Relaxed surfaces of HfSiO4 (I41/amd)

Miller indices refer to the conventional cell with roughly a = 6.6 Å, c = 6.0 Å. A slab's termination, or an adsorbate's site, needn't be the most stable one. Unless it was free, the lattice is the bulk crystal's, which may come from another functional.

A (100) slab (12 Hf, 48 O and 12 Si atoms), relaxed in r2SCAN with the first 24 atoms held:
72
Lattice="5.9715 0 0 0 6.582 0 0 0 33.8853" pbc="T T F"
O 0.329 1.645 14.082
O 5.642 4.936 14.082
O 4.149 0.43 15.297
Hf 2.239 1.645 15.297
Si 5.225 1.645 15.297
O 4.149 2.861 15.297
O 1.822 3.721 15.297
Si 0.746 4.936 15.297
Hf 3.732 4.936 15.297
O 1.822 6.152 15.297
O 0.329 1.645 16.512
O 5.642 4.936 16.512
O 2.657 1.645 17.373
O 3.315 4.936 17.373
O 4.808 0.43 18.588
Hf 0.746 1.645 18.588
Si 3.732 1.645 18.588
O 4.808 2.861 18.588
O 1.164 3.721 18.588
Si 2.239 4.936 18.588
Hf 5.225 4.936 18.588
O 1.164 6.152 18.588
O 2.657 1.645 19.803
O 3.315 4.936 19.803
O 0.5 1.645 7.546
O 5.471 4.936 7.546
O 4.112 0.461 8.593
Si 5.259 1.645 8.599
O 4.112 2.83 8.593
O 1.86 3.752 8.593
Si 0.712 4.936 8.599
O 1.86 6.121 8.593
Hf 2.175 1.645 8.769
Hf 3.797 4.936 8.769
O 0.269 1.645 9.946
O 5.702 4.936 9.946
O 2.63 1.645 10.795
O 3.341 4.936 10.795
O 4.796 0.427 12.008
Hf 0.725 1.645 12.004
Si 3.724 1.645 12.008
O 4.796 2.864 12.008
O 1.175 3.718 12.008
Si 2.247 4.936 12.008
Hf 5.246 4.936 12.004
O 1.175 6.155 12.008
O 2.652 1.645 13.222
O 3.319 4.936 13.222
O 0.333 1.645 20.664
O 5.638 4.936 20.664
O 4.161 0.427 21.877
Hf 2.26 1.645 21.882
Si 5.233 1.645 21.877
O 4.161 2.864 21.877
O 1.811 3.718 21.877
Si 0.738 4.936 21.877
Hf 3.711 4.936 21.882
O 1.811 6.155 21.877
O 0.355 1.645 23.09
O 5.616 4.936 23.09
O 2.716 1.645 23.939
O 3.255 4.936 23.939
Hf 0.811 1.645 25.116
Hf 5.161 4.936 25.116
O 4.845 0.461 25.292
Si 3.698 1.645 25.287
O 4.845 2.83 25.292
O 1.126 3.752 25.292
Si 2.273 4.936 25.287
O 1.126 6.121 25.292
O 2.485 1.645 26.339
O 3.486 4.936 26.339
